Relaxed crystal structures

Na2TlBO3 (Pmmn), relaxed in r2SCAN:
{"group": "Pmmn", "origin": 2, "cell": {"a": 5.596, "b": 6.061, "c": 5.589}, "sites": [["Tl", "2a", 0.25, 0.25, 0.0715], ["Na", "4e", 0.25, 0.5196, 0.6086], ["B", "2b", 0.25, 0.75, 0.1848], ["O", "2b", 0.25, 0.75, 0.9385], ["O", "4f", 0.5371, 0.25, 0.6856]]}

Na2TlBO3 (P21/m), relaxed in r2SCAN:
{"group": "P2_1/m", "cell": {"a": 6.067, "b": 5.595, "c": 5.587, "beta": 89.11}, "sites": [["Tl", "2e", 0.2566, 0.25, 0.0718], ["Na", "2e", 0.5153, 0.25, 0.6051], ["Na", "2e", 0.9761, 0.25, 0.613], ["B", "2e", 0.7467, 0.25, 0.1852], ["O", "2e", 0.7282, 0.25, 0.9397], ["O", "4f", 0.2469, 0.5371, 0.6857]]}

PbPo(BO3)2 (R-3), relaxed in r2SCAN:
{"group": "R-3", "cell": {"a": 5.134, "c": 17.584}, "sites": [["Pb", "3a", 0, 0, 0], ["Po", "3b", 0, 0, 0.5], ["B", "6c", 0, 0, 0.2409], ["O", "18f", 0.2527, -0.029, 0.2424]]}

Li2TlBO3 (Pmmn), relaxed in r2SCAN:
{"group": "Pmmn", "origin": 2, "cell": {"a": 5.367, "b": 5.574, "c": 5.15}, "sites": [["Tl", "2a", 0.25, 0.25, 0.1093], ["Li", "4e", 0.25, 0.5171, 0.6256], ["B", "2b", 0.25, 0.75, 0.203], ["O", "2b", 0.25, 0.75, 0.9331], ["O", "4f", 0.5293, 0.25, 0.6557]]}
